Relaxed structures from a DFT study of these cases:
- a single Ni adatom on bare TiN(111), ending in Ti
- a 2-atom Ni cluster on bare TiN(111), ending in Ti
- a 3-atom Ni cluster on bare TiN(111), ending in Ti
- a 4-atom Ni cluster on bare TiN(111), ending in Ti
- a 5-atom Ni cluster on bare TiN(111), ending in Ti
- a 6-atom Ni cluster on bare TiN(111), ending in Ti

They can include metastable forms and reference structures, such as a clean host or a free molecule. Learned potentials proposed many of the starting structures, and made any amorphous part.

A slab (N36Ni3O12Ti48, net moment 7.8 μB), relaxed in r2SCAN+rVV10 with the first 48 atoms held:
99
Lattice="10.3475 0 0 -5.1737 8.9612 0 0 0 26.7" pbc="T T F"
O 1.725 0 2
O 6.898 0 2
O -0.862 1.494 2
O 4.311 1.494 2
O 1.725 2.987 2
O 6.898 2.987 2
O -0.862 4.481 2
O 4.311 4.481 2
O -3.449 5.974 2
O 1.725 5.974 2
O -0.862 7.468 2
O 4.311 7.468 2
Ti 3.449 0 2.95
Ti 8.623 0 2.95
Ti 0.862 1.494 2.95
Ti 6.036 1.494 2.95
Ti -1.725 2.987 2.95
Ti 3.449 2.987 2.95
Ti 0.862 4.481 2.95
Ti 6.036 4.481 2.95
Ti -1.725 5.974 2.95
Ti 3.449 5.974 2.95
Ti -4.312 7.468 2.95
Ti 0.862 7.468 2.95
N 0 0 4.17
N 5.174 0 4.17
N 2.587 1.494 4.17
N 7.761 1.494 4.17
N 0 2.987 4.17
N 5.174 2.987 4.17
N -2.587 4.481 4.17
N 2.587 4.481 4.17
N 0 5.974 4.17
N 5.174 5.974 4.17
N -2.587 7.468 4.17
N 2.587 7.468 4.17
Ti 1.725 0 5.389
Ti 6.898 0 5.389
Ti -0.862 1.494 5.389
Ti 4.311 1.494 5.389
Ti 1.725 2.987 5.389
Ti 6.898 2.987 5.389
Ti -0.862 4.481 5.389
Ti 4.311 4.481 5.389
Ti -3.449 5.974 5.389
Ti 1.725 5.974 5.389
Ti -0.862 7.468 5.389
Ti 4.311 7.468 5.389
N 3.448 0.002 6.618
N 8.618 0.003 6.628
N 0.863 1.488 6.628
N 6.042 1.504 6.625
N -1.72 2.991 6.628
N 3.454 2.984 6.629
N 0.868 4.471 6.625
N 6.037 4.486 6.628
N -1.726 5.972 6.618
N 3.444 5.972 6.628
N 0.865 7.468 6.618
N 6.025 7.468 6.625
Ti 5.183 0.017 7.842
Ti 0.01 5.958 7.841
Ti -2.606 7.468 7.841
Ti 2.589 1.489 7.864
Ti 7.764 1.508 7.87
Ti 0.011 2.977 7.87
Ti 5.184 2.997 7.87
Ti -2.584 4.485 7.864
Ti 2.591 4.466 7.87
Ti 5.159 5.978 7.87
Ti 2.582 7.468 7.864
Ti 5.16 8.957 7.87
N -0.862 7.468 9.034
N 6.903 0.015 9.072
N -0.862 1.494 9.098
N 4.322 1.505 9.072
N 1.729 2.98 9.092
N 6.902 2.994 9.092
N -0.852 4.469 9.071
N 4.311 4.481 9.098
N 1.729 5.96 9.072
N 6.883 5.978 9.071
N 4.304 7.468 9.092
N -3.464 8.958 9.072
Ti 0.874 1.486 10.214
Ti 6.016 1.459 10.222
Ti -1.724 3.002 10.214
Ti 3.45 2.973 10.214
Ti 0.842 4.515 10.221
Ti 6.048 4.488 10.214
Ti -1.709 6.001 10.22
Ti 3.437 5.981 10.214
Ti -4.272 7.468 10.222
Ti 0.831 7.468 10.22
Ti -1.709 8.934 10.22
Ti 3.437 8.955 10.214
Ni -0.139 6.211 11.981
Ni -2.31 7.464 11.982
Ni -0.14 8.716 11.982

A slab (N36Ni3O12Ti48, net moment 5.1 μB), relaxed in RPBE with the first 48 atoms held:
99
Lattice="10.3475 0 0 -5.1737 8.9612 0 0 0 26.7" pbc="T T F"
O 1.725 0 2
O 6.898 0 2
O -0.862 1.494 2
O 4.311 1.494 2
O 1.725 2.987 2
O 6.898 2.987 2
O -0.862 4.481 2
O 4.311 4.481 2
O -3.449 5.974 2
O 1.725 5.974 2
O -0.862 7.468 2
O 4.311 7.468 2
Ti 3.449 0 2.95
Ti 8.623 0 2.95
Ti 0.862 1.494 2.95
Ti 6.036 1.494 2.95
Ti -1.725 2.987 2.95
Ti 3.449 2.987 2.95
Ti 0.862 4.481 2.95
Ti 6.036 4.481 2.95
Ti -1.725 5.974 2.95
Ti 3.449 5.974 2.95
Ti -4.312 7.468 2.95
Ti 0.862 7.468 2.95
N 0 0 4.17
N 5.174 0 4.17
N 2.587 1.494 4.17
N 7.761 1.494 4.17
N 0 2.987 4.17
N 5.174 2.987 4.17
N -2.587 4.481 4.17
N 2.587 4.481 4.17
N 0 5.974 4.17
N 5.174 5.974 4.17
N -2.587 7.468 4.17
N 2.587 7.468 4.17
Ti 1.725 0 5.389
Ti 6.898 0 5.389
Ti -0.862 1.494 5.389
Ti 4.311 1.494 5.389
Ti 1.725 2.987 5.389
Ti 6.898 2.987 5.389
Ti -0.862 4.481 5.389
Ti 4.311 4.481 5.389
Ti -3.449 5.974 5.389
Ti 1.725 5.974 5.389
Ti -0.862 7.468 5.389
Ti 4.311 7.468 5.389
N 3.448 0.002 6.653
N 8.618 0.003 6.662
N 0.862 1.488 6.662
N 6.041 1.502 6.659
N -1.72 2.99 6.662
N 3.454 2.985 6.662
N 0.867 4.472 6.659
N 6.036 4.486 6.662
N -1.725 5.973 6.652
N 3.444 5.971 6.662
N 0.864 7.468 6.652
N 6.026 7.468 6.659
Ti 5.183 0.016 7.901
Ti 2.59 1.489 7.919
Ti 7.765 1.508 7.924
Ti 0.01 2.977 7.924
Ti 5.184 2.998 7.924
Ti -2.584 4.486 7.919
Ti 2.591 4.467 7.924
Ti 0.009 5.959 7.901
Ti 5.16 5.978 7.924
Ti -2.605 7.468 7.901
Ti 2.581 7.468 7.919
Ti 5.159 8.958 7.924
N -0.862 7.468 9.113
N 1.709 -0.001 9.154
N 6.906 0.014 9.154
N -0.862 1.494 9.176
N 4.32 1.507 9.154
N 1.73 2.978 9.173
N 6.904 2.997 9.173
N -0.854 4.468 9.154
N 4.312 4.481 9.176
N 1.732 5.96 9.153
N 6.883 5.975 9.154
N 4.301 7.468 9.173
Ti 0.871 1.486 10.304
Ti 6.02 1.466 10.315
Ti -1.722 2.998 10.304
Ti 3.452 2.976 10.304
Ti 0.846 4.508 10.315
Ti 6.044 4.488 10.304
Ti -1.709 6.002 10.318
Ti 3.438 5.978 10.304
Ti -4.279 7.468 10.315
Ti 0.83 7.468 10.318
Ti -1.708 8.933 10.318
Ti 3.438 8.958 10.304
Ni -0.108 6.162 12.142
Ni -2.369 7.468 12.142
Ni -0.109 8.773 12.142

A slab (N36Ni4O12Ti48), relaxed in PBEsol with the first 48 atoms held:
100
Lattice="10.3475 0 0 -5.1737 8.9612 0 0 0 26.7" pbc="T T F"
O 1.725 0 2
O 6.898 0 2
O -0.862 1.494 2
O 4.311 1.494 2
O 1.725 2.987 2
O 6.898 2.987 2
O -0.862 4.481 2
O 4.311 4.481 2
O -3.449 5.974 2
O 1.725 5.974 2
O -0.862 7.468 2
O 4.311 7.468 2
Ti 3.449 0 2.95
Ti 8.623 0 2.95
Ti 0.862 1.494 2.95
Ti 6.036 1.494 2.95
Ti -1.725 2.987 2.95
Ti 3.449 2.987 2.95
Ti 0.862 4.481 2.95
Ti 6.036 4.481 2.95
Ti -1.725 5.974 2.95
Ti 3.449 5.974 2.95
Ti -4.312 7.468 2.95
Ti 0.862 7.468 2.95
N 0 0 4.17
N 5.174 0 4.17
N 2.587 1.494 4.17
N 7.761 1.494 4.17
N 0 2.987 4.17
N 5.174 2.987 4.17
N -2.587 4.481 4.17
N 2.587 4.481 4.17
N 0 5.974 4.17
N 5.174 5.974 4.17
N -2.587 7.468 4.17
N 2.587 7.468 4.17
Ti 1.725 0 5.389
Ti 6.898 0 5.389
Ti -0.862 1.494 5.389
Ti 4.311 1.494 5.389
Ti 1.725 2.987 5.389
Ti 6.898 2.987 5.389
Ti -0.862 4.481 5.389
Ti 4.311 4.481 5.389
Ti -3.449 5.974 5.389
Ti 1.725 5.974 5.389
Ti -0.862 7.468 5.389
Ti 4.311 7.468 5.389
N 8.632 0.007 6.614
N 0.873 1.485 6.61
N 6.037 1.5 6.616
N 3.45 2.981 6.611
N 8.616 2.987 6.602
N 0.864 4.483 6.597
N 6.019 4.484 6.612
N -1.732 5.979 6.602
N 3.448 5.984 6.612
N -4.31 7.465 6.616
N 0.873 7.48 6.61
N -1.715 8.957 6.614
Ti 5.191 0.009 7.85
Ti 2.602 1.476 7.847
Ti 7.761 1.495 7.842
Ti -0.002 2.968 7.8
Ti 2.592 4.482 7.821
Ti 7.732 4.483 7.822
Ti -0.003 5.995 7.801
Ti -2.587 7.468 7.842
Ti 2.6 7.488 7.848
Ti 5.158 2.985 7.852
Ti 5.158 5.979 7.852
Ti -5.156 8.954 7.85
N 1.736 2.97 9.022
N -0.883 4.484 8.983
N 1.735 5.998 9.024
N 6.905 0.008 9.085
N -0.851 1.481 9.054
N 4.319 1.49 9.088
N 6.883 2.99 9.059
N 4.307 4.485 9.078
N 6.884 5.977 9.058
N -0.851 7.485 9.055
N 4.317 7.476 9.088
N -3.442 8.957 9.086
Ti 8.633 0.012 10.15
Ti 0.85 4.486 10.102
Ti 0.847 1.547 10.178
Ti 6.045 1.507 10.152
Ti -1.7 3.027 10.159
Ti 3.413 3.032 10.186
Ti 6.082 4.487 10.193
Ti -1.702 5.945 10.161
Ti 3.414 5.941 10.189
Ti 0.846 7.428 10.18
Ti -4.304 7.463 10.153
Ti -1.714 8.959 10.151
Ni -0.026 3.244 11.936
Ni -2.221 4.482 11.932
Ni 2.296 4.479 11.903
Ni -0.028 5.72 11.934

A slab (N36Ni4O12Ti48), relaxed in PBEsol with the first 48 atoms held:
100
Lattice="10.3475 0 0 -5.1737 8.9612 0 0 0 26.7" pbc="T T F"
O 1.725 0 2
O 6.898 0 2
O -0.862 1.494 2
O 4.311 1.494 2
O 1.725 2.987 2
O 6.898 2.987 2
O -0.862 4.481 2
O 4.311 4.481 2
O -3.449 5.974 2
O 1.725 5.974 2
O -0.862 7.468 2
O 4.311 7.468 2
Ti 3.449 0 2.95
Ti 8.623 0 2.95
Ti 0.862 1.494 2.95
Ti 6.036 1.494 2.95
Ti -1.725 2.987 2.95
Ti 3.449 2.987 2.95
Ti 0.862 4.481 2.95
Ti 6.036 4.481 2.95
Ti -1.725 5.974 2.95
Ti 3.449 5.974 2.95
Ti -4.312 7.468 2.95
Ti 0.862 7.468 2.95
N 0 0 4.17
N 5.174 0 4.17
N 2.587 1.494 4.17
N 7.761 1.494 4.17
N 0 2.987 4.17
N 5.174 2.987 4.17
N -2.587 4.481 4.17
N 2.587 4.481 4.17
N 0 5.974 4.17
N 5.174 5.974 4.17
N -2.587 7.468 4.17
N 2.587 7.468 4.17
Ti 1.725 0 5.389
Ti 6.898 0 5.389
Ti -0.862 1.494 5.389
Ti 4.311 1.494 5.389
Ti 1.725 2.987 5.389
Ti 6.898 2.987 5.389
Ti -0.862 4.481 5.389
Ti 4.311 4.481 5.389
Ti -3.449 5.974 5.389
Ti 1.725 5.974 5.389
Ti -0.862 7.468 5.389
Ti 4.311 7.468 5.389
N 3.441 0.005 6.614
N 8.628 0.004 6.603
N 0.862 1.504 6.614
N 6.037 1.495 6.607
N -1.718 2.997 6.613
N 3.455 2.983 6.614
N 0.863 4.485 6.612
N 6.047 4.473 6.614
N -1.731 5.981 6.615
N 3.455 5.964 6.602
N -4.311 7.468 6.61
N 0.854 7.469 6.603
Ti 0.011 0.009 7.828
Ti 5.155 0.002 7.829
Ti 7.772 1.51 7.823
Ti 5.187 2.983 7.847
Ti 2.59 4.468 7.835
Ti -0.009 5.977 7.838
Ti 5.186 5.954 7.831
Ti 2.584 7.45 7.796
Ti -2.601 7.484 7.85
Ti 2.578 1.495 7.852
Ti 0.004 3.005 7.85
Ti -2.577 4.483 7.855
N 6.904 0.002 9
N 1.713 5.959 9.036
N 4.321 7.462 9.005
N 1.727 0.016 9.085
N -0.853 1.51 9.051
N 4.303 1.498 9.063
N 1.725 2.988 9.082
N 6.908 3.004 9.071
N -0.861 4.492 9.086
N 4.317 4.467 9.061
N -3.444 5.974 9.072
N -0.873 7.468 9.059
Ti 0.866 4.495 10.143
Ti 3.458 6.013 10.135
Ti 3.503 0.004 10.181
Ti 0.852 1.491 10.153
Ti 6.069 1.463 10.176
Ti 3.459 2.985 10.152
Ti 8.6 2.955 10.179
Ti 6.009 4.523 10.203
Ti -1.721 5.99 10.161
Ti 0.896 7.495 10.162
Ti 6.002 7.45 10.162
Ti 3.43 8.955 10.155
Ni 7.689 1.209 11.931
Ni 4.877 6.311 11.917
Ni 2.63 7.629 11.947
Ni 0.404 8.898 11.948

A slab (N36Ni4O12Ti48), relaxed in PBEsol with the first 48 atoms held:
100
Lattice="10.3475 0 0 -5.1737 8.9612 0 0 0 26.7" pbc="T T F"
O 1.725 0 2
O 6.898 0 2
O -0.862 1.494 2
O 4.311 1.494 2
O 1.725 2.987 2
O 6.898 2.987 2
O -0.862 4.481 2
O 4.311 4.481 2
O -3.449 5.974 2
O 1.725 5.974 2
O -0.862 7.468 2
O 4.311 7.468 2
Ti 3.449 0 2.95
Ti 8.623 0 2.95
Ti 0.862 1.494 2.95
Ti 6.036 1.494 2.95
Ti -1.725 2.987 2.95
Ti 3.449 2.987 2.95
Ti 0.862 4.481 2.95
Ti 6.036 4.481 2.95
Ti -1.725 5.974 2.95
Ti 3.449 5.974 2.95
Ti -4.312 7.468 2.95
Ti 0.862 7.468 2.95
N 0 0 4.17
N 5.174 0 4.17
N 2.587 1.494 4.17
N 7.761 1.494 4.17
N 0 2.987 4.17
N 5.174 2.987 4.17
N -2.587 4.481 4.17
N 2.587 4.481 4.17
N 0 5.974 4.17
N 5.174 5.974 4.17
N -2.587 7.468 4.17
N 2.587 7.468 4.17
Ti 1.725 0 5.389
Ti 6.898 0 5.389
Ti -0.862 1.494 5.389
Ti 4.311 1.494 5.389
Ti 1.725 2.987 5.389
Ti 6.898 2.987 5.389
Ti -0.862 4.481 5.389
Ti 4.311 4.481 5.389
Ti -3.449 5.974 5.389
Ti 1.725 5.974 5.389
Ti -0.862 7.468 5.389
Ti 4.311 7.468 5.389
N 3.444 0.006 6.609
N 0.85 1.496 6.613
N 6.037 1.496 6.598
N -1.724 2.997 6.609
N 3.443 2.986 6.609
N 0.863 4.482 6.613
N 6.044 4.486 6.609
N -1.717 5.987 6.612
N 3.457 5.965 6.613
N -4.311 7.469 6.613
N 0.87 7.466 6.609
N 3.451 8.955 6.609
Ti 2.56 1.495 7.842
Ti 7.768 1.494 7.817
Ti -0.008 3.001 7.844
Ti 5.171 2.994 7.817
Ti -2.573 4.506 7.842
Ti 2.58 4.468 7.844
Ti 0.016 5.976 7.844
Ti 5.189 5.974 7.844
Ti 2.602 7.445 7.842
Ti -2.594 7.483 7.844
Ti 5.166 8.95 7.844
Ti -0.003 8.956 7.816
N 4.293 1.497 9.02
N 6.91 3.007 9.019
N 1.736 8.947 9.02
N 1.713 0.006 9.077
N 9.481 1.497 9.054
N 1.712 2.986 9.078
N -0.859 4.496 9.078
N 4.316 4.479 9.054
N -3.438 5.985 9.078
N 1.735 5.967 9.078
N -0.859 7.474 9.054
N 4.317 7.456 9.078
Ti 0.845 1.498 10.149
Ti 0.865 4.486 10.138
Ti -1.712 5.997 10.148
Ti 3.462 5.962 10.149
Ti -4.308 7.472 10.138
Ti 3.503 0.018 10.18
Ti 8.59 0.041 10.18
Ti 6.039 1.498 10.155
Ti 3.501 2.98 10.18
Ti 8.591 2.954 10.18
Ti 6.023 4.436 10.18
Ti 0.851 7.523 10.18
Ni 5.261 0.152 11.915
Ni 7.594 1.497 11.915
Ni 5.259 2.845 11.915
Ni 6.038 1.5 13.566

A slab (N36Ni4O12Ti48, net moment 0.1 μB), relaxed in PBEsol with the first 48 atoms held:
100
Lattice="10.3475 0 0 -5.1737 8.9612 0 0 0 26.7" pbc="T T F"
O 1.725 0 2
O 6.898 0 2
O -0.862 1.494 2
O 4.311 1.494 2
O 1.725 2.987 2
O 6.898 2.987 2
O -0.862 4.481 2
O 4.311 4.481 2
O -3.449 5.974 2
O 1.725 5.974 2
O -0.862 7.468 2
O 4.311 7.468 2
Ti 3.449 0 2.95
Ti 8.623 0 2.95
Ti 0.862 1.494 2.95
Ti 6.036 1.494 2.95
Ti -1.725 2.987 2.95
Ti 3.449 2.987 2.95
Ti 0.862 4.481 2.95
Ti 6.036 4.481 2.95
Ti -1.725 5.974 2.95
Ti 3.449 5.974 2.95
Ti -4.312 7.468 2.95
Ti 0.862 7.468 2.95
N 0 0 4.17
N 5.174 0 4.17
N 2.587 1.494 4.17
N 7.761 1.494 4.17
N 0 2.987 4.17
N 5.174 2.987 4.17
N -2.587 4.481 4.17
N 2.587 4.481 4.17
N 0 5.974 4.17
N 5.174 5.974 4.17
N -2.587 7.468 4.17
N 2.587 7.468 4.17
Ti 1.725 0 5.389
Ti 6.898 0 5.389
Ti -0.862 1.494 5.389
Ti 4.311 1.494 5.389
Ti 1.725 2.987 5.389
Ti 6.898 2.987 5.389
Ti -0.862 4.481 5.389
Ti 4.311 4.481 5.389
Ti -3.449 5.974 5.389
Ti 1.725 5.974 5.389
Ti -0.862 7.468 5.389
Ti 4.311 7.468 5.389
N 3.445 0.006 6.609
N 0.851 1.496 6.612
N 6.037 1.496 6.6
N -1.725 2.996 6.609
N 3.444 2.985 6.609
N 0.863 4.482 6.612
N 6.044 4.485 6.609
N -1.717 5.987 6.612
N 3.457 5.965 6.613
N -4.311 7.469 6.612
N 0.87 7.467 6.609
N 3.45 8.956 6.609
Ti 5.174 0 7.822
Ti 2.56 1.495 7.841
Ti 7.762 1.494 7.823
Ti -0.007 3.001 7.841
Ti 5.174 2.989 7.823
Ti -2.573 4.505 7.841
Ti 2.58 4.469 7.842
Ti 0.016 5.975 7.842
Ti 5.189 5.975 7.841
Ti 2.602 7.446 7.841
Ti -2.594 7.482 7.842
Ti 5.167 8.95 7.842
N 4.298 1.497 9.03
N 9.48 1.497 9.048
N 6.908 3.003 9.03
N 4.317 4.478 9.048
N -0.858 7.475 9.048
N 1.734 8.951 9.03
N 1.711 0.006 9.075
N 1.71 2.986 9.075
N -0.858 4.498 9.075
N -3.436 5.987 9.075
N 1.737 5.965 9.075
N 4.318 7.454 9.075
Ti 0.839 1.498 10.15
Ti 0.865 4.486 10.135
Ti -1.708 6.002 10.149
Ti 3.465 5.956 10.15
Ti -4.308 7.473 10.135
Ti 3.496 0.015 10.172
Ti 8.597 0.037 10.172
Ti 6.039 1.498 10.201
Ti 3.494 2.983 10.172
Ti 8.597 2.958 10.171
Ti 6.024 4.444 10.171
Ti 0.851 7.516 10.171
Ni 5.219 0.078 11.909
Ni 7.675 1.497 11.91
Ni 5.218 2.918 11.909
Ni 6.036 1.499 13.468

A slab (N36Ni4O12Ti48, net moment 1.8 μB), relaxed in PBEsol with the first 48 atoms held:
100
Lattice="10.3475 0 0 -5.1737 8.9612 0 0 0 26.7" pbc="T T F"
O 1.725 0 2
O 6.898 0 2
O -0.862 1.494 2
O 4.311 1.494 2
O 1.725 2.987 2
O 6.898 2.987 2
O -0.862 4.481 2
O 4.311 4.481 2
O -3.449 5.974 2
O 1.725 5.974 2
O -0.862 7.468 2
O 4.311 7.468 2
Ti 3.449 0 2.95
Ti 8.623 0 2.95
Ti 0.862 1.494 2.95
Ti 6.036 1.494 2.95
Ti -1.725 2.987 2.95
Ti 3.449 2.987 2.95
Ti 0.862 4.481 2.95
Ti 6.036 4.481 2.95
Ti -1.725 5.974 2.95
Ti 3.449 5.974 2.95
Ti -4.312 7.468 2.95
Ti 0.862 7.468 2.95
N 0 0 4.17
N 5.174 0 4.17
N 2.587 1.494 4.17
N 7.761 1.494 4.17
N 0 2.987 4.17
N 5.174 2.987 4.17
N -2.587 4.481 4.17
N 2.587 4.481 4.17
N 0 5.974 4.17
N 5.174 5.974 4.17
N -2.587 7.468 4.17
N 2.587 7.468 4.17
Ti 1.725 0 5.389
Ti 6.898 0 5.389
Ti -0.862 1.494 5.389
Ti 4.311 1.494 5.389
Ti 1.725 2.987 5.389
Ti 6.898 2.987 5.389
Ti -0.862 4.481 5.389
Ti 4.311 4.481 5.389
Ti -3.449 5.974 5.389
Ti 1.725 5.974 5.389
Ti -0.862 7.468 5.389
Ti 4.311 7.468 5.389
N 3.456 0.006 6.602
N 0.864 1.503 6.602
N 6.031 1.496 6.618
N 3.458 3.003 6.612
N 8.624 2.977 6.615
N 0.867 4.478 6.617
N 6.044 4.478 6.612
N -1.72 5.961 6.61
N 3.443 5.979 6.612
N -4.312 7.467 6.596
N 0.853 7.464 6.615
N 3.435 8.959 6.61
Ti 5.17 0.002 7.843
Ti 10.331 0.013 7.801
Ti 2.601 1.518 7.823
Ti 7.745 1.482 7.848
Ti 0.003 2.985 7.843
Ti 7.77 4.46 7.847
Ti -0.002 5.955 7.848
Ti 5.172 5.97 7.82
Ti -2.567 7.46 7.802
Ti 2.564 7.466 7.847
Ti 5.185 2.999 7.853
Ti 2.592 4.496 7.852
N 1.736 0.02 8.981
N -3.436 5.956 9.022
N 4.289 7.47 9.021
N 4.319 1.509 9.059
N 9.467 1.493 9.054
N 1.734 3.001 9.059
N 6.902 2.98 9.088
N -0.859 4.473 9.084
N 4.314 4.485 9.077
N 1.716 5.974 9.087
N -0.854 7.452 9.054
N 1.716 8.96 9.085
Ti 8.626 2.977 10.149
Ti -4.303 7.481 10.103
Ti 0.852 7.466 10.149
Ti 3.405 0 10.163
Ti 0.884 1.456 10.162
Ti 6.025 1.494 10.153
Ti 3.427 2.949 10.191
Ti 0.868 4.472 10.153
Ti 6.021 4.536 10.187
Ti -1.756 6.017 10.176
Ti 3.505 5.989 10.186
Ti 3.503 8.955 10.178
Ni 2.396 1.167 11.936
Ni 5.306 6.238 11.9
Ni -2.801 7.619 11.937
Ni -4.941 8.855 11.937

A slab (N36Ni4O12Ti48, net moment 0.8 μB), relaxed in PBEsol with the first 48 atoms held:
100
Lattice="10.3475 0 0 -5.1737 8.9612 0 0 0 26.7" pbc="T T F"
O 1.725 0 2
O 6.898 0 2
O -0.862 1.494 2
O 4.311 1.494 2
O 1.725 2.987 2
O 6.898 2.987 2
O -0.862 4.481 2
O 4.311 4.481 2
O -3.449 5.974 2
O 1.725 5.974 2
O -0.862 7.468 2
O 4.311 7.468 2
Ti 3.449 0 2.95
Ti 8.623 0 2.95
Ti 0.862 1.494 2.95
Ti 6.036 1.494 2.95
Ti -1.725 2.987 2.95
Ti 3.449 2.987 2.95
Ti 0.862 4.481 2.95
Ti 6.036 4.481 2.95
Ti -1.725 5.974 2.95
Ti 3.449 5.974 2.95
Ti -4.312 7.468 2.95
Ti 0.862 7.468 2.95
N 0 0 4.17
N 5.174 0 4.17
N 2.587 1.494 4.17
N 7.761 1.494 4.17
N 0 2.987 4.17
N 5.174 2.987 4.17
N -2.587 4.481 4.17
N 2.587 4.481 4.17
N 0 5.974 4.17
N 5.174 5.974 4.17
N -2.587 7.468 4.17
N 2.587 7.468 4.17
Ti 1.725 0 5.389
Ti 6.898 0 5.389
Ti -0.862 1.494 5.389
Ti 4.311 1.494 5.389
Ti 1.725 2.987 5.389
Ti 6.898 2.987 5.389
Ti -0.862 4.481 5.389
Ti 4.311 4.481 5.389
Ti -3.449 5.974 5.389
Ti 1.725 5.974 5.389
Ti -0.862 7.468 5.389
Ti 4.311 7.468 5.389
N 3.441 0.002 6.614
N 8.627 0.002 6.602
N 0.861 1.503 6.614
N 6.035 1.493 6.608
N -1.719 2.995 6.613
N 3.454 2.979 6.615
N 0.863 4.484 6.613
N 6.046 4.471 6.614
N -1.733 5.981 6.616
N 3.453 5.962 6.601
N 0.852 7.466 6.602
N 6.035 7.464 6.61
Ti 0.009 0.007 7.828
Ti 5.154 0 7.831
Ti 7.771 1.509 7.822
Ti 0.003 3.003 7.847
Ti 5.188 2.98 7.848
Ti 2.588 4.468 7.835
Ti -0.009 5.978 7.839
Ti 5.184 5.951 7.831
Ti 2.582 7.447 7.796
Ti -2.602 7.482 7.85
Ti 2.577 1.494 7.85
Ti -2.578 4.482 7.855
N -0.854 1.509 9.049
N 1.712 5.957 9.037
N 4.318 7.457 9.002
N 1.727 8.959 8.998
N 1.726 0.014 9.086
N 4.301 1.494 9.063
N 1.725 2.985 9.081
N 6.905 3.002 9.071
N -0.863 4.492 9.086
N 4.315 4.462 9.06
N -3.446 5.97 9.07
N -0.874 7.465 9.058
Ti 0.847 1.488 10.15
Ti 0.862 4.488 10.14
Ti 3.457 6.008 10.134
Ti 6.069 1.453 10.178
Ti 8.595 2.948 10.172
Ti 3.457 2.977 10.153
Ti 6.003 4.52 10.203
Ti -1.724 5.987 10.162
Ti 5.994 7.441 10.161
Ti 0.894 7.492 10.165
Ti -1.672 8.958 10.178
Ti 3.425 8.952 10.155
Ni 7.692 1.205 11.933
Ni 4.862 6.327 11.919
Ni 2.637 7.638 11.951
Ni 0.42 8.891 11.952

A slab (N36Ni4O12Ti48, net moment 1.9 μB), relaxed in PBEsol with the first 48 atoms held:
100
Lattice="10.3475 0 0 -5.1737 8.9612 0 0 0 26.7" pbc="T T F"
O 1.725 0 2
O 6.898 0 2
O -0.862 1.494 2
O 4.311 1.494 2
O 1.725 2.987 2
O 6.898 2.987 2
O -0.862 4.481 2
O 4.311 4.481 2
O -3.449 5.974 2
O 1.725 5.974 2
O -0.862 7.468 2
O 4.311 7.468 2
Ti 3.449 0 2.95
Ti 8.623 0 2.95
Ti 0.862 1.494 2.95
Ti 6.036 1.494 2.95
Ti -1.725 2.987 2.95
Ti 3.449 2.987 2.95
Ti 0.862 4.481 2.95
Ti 6.036 4.481 2.95
Ti -1.725 5.974 2.95
Ti 3.449 5.974 2.95
Ti -4.312 7.468 2.95
Ti 0.862 7.468 2.95
N 0 0 4.17
N 5.174 0 4.17
N 2.587 1.494 4.17
N 7.761 1.494 4.17
N 0 2.987 4.17
N 5.174 2.987 4.17
N -2.587 4.481 4.17
N 2.587 4.481 4.17
N 0 5.974 4.17
N 5.174 5.974 4.17
N -2.587 7.468 4.17
N 2.587 7.468 4.17
Ti 1.725 0 5.389
Ti 6.898 0 5.389
Ti -0.862 1.494 5.389
Ti 4.311 1.494 5.389
Ti 1.725 2.987 5.389
Ti 6.898 2.987 5.389
Ti -0.862 4.481 5.389
Ti 4.311 4.481 5.389
Ti -3.449 5.974 5.389
Ti 1.725 5.974 5.389
Ti -0.862 7.468 5.389
Ti 4.311 7.468 5.389
N 3.442 0.003 6.608
N 0.848 1.493 6.613
N 6.036 1.493 6.597
N -1.724 2.995 6.608
N 3.442 2.983 6.608
N 0.862 4.481 6.615
N 6.042 4.485 6.608
N -1.718 5.986 6.613
N 3.456 5.962 6.613
N -4.312 7.468 6.615
N 0.868 7.463 6.608
N 3.449 8.953 6.608
Ti 2.56 1.493 7.841
Ti 7.768 1.493 7.817
Ti -0.009 3.001 7.843
Ti 5.17 2.994 7.817
Ti -2.574 4.504 7.841
Ti 2.579 4.466 7.843
Ti 0.016 5.975 7.843
Ti 5.189 5.973 7.843
Ti 2.6 7.444 7.841
Ti -2.594 7.482 7.843
Ti 5.165 8.948 7.843
Ti -0.004 8.954 7.816
N 4.291 1.493 9.017
N 6.909 3.005 9.017
N 1.735 8.943 9.017
N 1.71 0.004 9.077
N 9.481 1.493 9.055
N 1.711 2.982 9.077
N -0.859 4.495 9.077
N 4.313 4.477 9.055
N -3.438 5.985 9.077
N 1.735 5.964 9.077
N -0.861 7.471 9.055
N 4.314 7.454 9.077
Ti 0.843 1.494 10.146
Ti 0.862 4.48 10.137
Ti -1.715 5.991 10.146
Ti 3.459 5.958 10.146
Ti -4.312 7.468 10.137
Ti 3.503 0.013 10.179
Ti 8.584 0.04 10.179
Ti 6.036 1.494 10.151
Ti 8.584 2.947 10.179
Ti 3.504 2.974 10.179
Ti 6.02 4.427 10.179
Ti 0.847 7.522 10.179
Ni 5.262 0.153 11.916
Ni 7.584 1.493 11.916
Ni 5.261 2.834 11.916
Ni 6.035 1.493 13.578
